Relaxed point defects in KSnLuO4 (Pnma)

Each is one defect in a periodic cell, named by the atoms that it adds and removes. Nearby atoms may have rearranged, and its site needn't be the most stable one. Unless it was free, the lattice is the bulk crystal's, which may come from another functional.

One interstitial H atom (HK12Lu12O48Sn12, charge -1), loosely relaxed in r2SCAN+rVV10:
85
Lattice="0 -9.7517 0 -10.1123 0 0 0 0 -11.588" pbc="T T T"
O -8.902 -4.066 -11.477
O -8.982 -7.312 -11.437
O -8.997 -0.805 -11.438
O -5.799 -7.308 -10.807
O -5.771 -4.135 -10.817
O -5.746 -0.764 -10.797
Lu -0.833 -7.292 -10.369
Lu -0.629 -4.09 -10.356
Sn -4.446 -8.875 -10.279
Sn -4.465 -5.717 -10.289
Lu -0.83 -0.79 -10.346
Sn -4.375 -2.285 -10.227
O -3.149 -7.314 -9.968
H -3.075 -3.746 -9.859
O -3.032 -0.498 -9.877
K -7.694 -8.941 -9.809
K -7.662 -5.71 -9.805
O -2.729 -4.707 -9.797
K -7.648 -2.425 -9.844
O -0.183 -8.915 -8.927
O -0.09 -5.721 -8.924
O -0.179 -2.425 -8.921
O -5.312 -8.898 -8.429
O -5.269 -5.666 -8.426
O -5.459 -2.365 -8.379
K -2.641 -8.907 -7.548
K -2.604 -5.731 -7.46
K -2.643 -2.413 -7.532
O -8.175 -7.313 -7.382
O -8.185 -4.045 -7.401
O -8.201 -0.793 -7.395
Sn -9.494 -8.927 -7.079
Sn -9.461 -5.681 -7.065
Sn -9.486 -2.424 -7.075
Lu -5.871 -7.288 -6.995
Lu -5.874 -4.019 -7.01
Lu -5.892 -0.779 -6.982
O -0.697 -7.306 -6.562
O -0.703 -4.056 -6.572
O -0.722 -0.802 -6.571
O -3.956 -7.294 -5.929
O -3.95 -4.034 -5.935
O -3.95 -0.796 -5.933
O -6.206 -8.896 -5.599
O -6.206 -5.661 -5.618
O -6.209 -2.414 -5.586
O -9.436 -8.935 -4.994
O -9.427 -5.676 -4.987
O -9.437 -2.424 -4.993
Lu -4.282 -8.917 -4.562
Lu -4.292 -5.662 -4.559
Sn -0.647 -7.306 -4.486
Sn -0.656 -4.051 -4.488
Lu -4.295 -2.416 -4.545
Sn -0.66 -0.801 -4.489
O -1.952 -5.68 -4.159
O -1.954 -8.925 -4.148
O -1.957 -2.426 -4.148
K -7.507 -7.297 -4.019
K -7.51 -4.045 -4.011
K -7.522 -0.786 -4.014
O -4.899 -0.766 -3.162
O -4.867 -7.294 -3.147
O -4.889 -4.062 -3.138
O -9.923 -7.317 -2.659
O -9.942 -4.054 -2.651
O -9.954 -0.805 -2.646
K -2.439 -7.299 -1.757
O -6.988 -5.692 -1.675
K -2.453 -4.049 -1.711
O -7.049 -2.415 -1.66
K -2.462 -0.809 -1.729
O -7.01 -8.92 -1.649
Sn -5.69 -7.301 -1.308
Lu -9.278 -5.701 -1.252
Sn -5.703 -4.039 -1.279
Sn -5.712 -0.797 -1.309
Lu -9.316 -8.932 -1.212
Lu -9.318 -2.422 -1.229
O -4.448 -2.392 -0.891
O -4.382 -8.911 -0.803
O -4.353 -5.703 -0.795
O -1.11 -8.92 -0.161
O -1.041 -5.682 -0.192
O -1.112 -2.463 -0.101
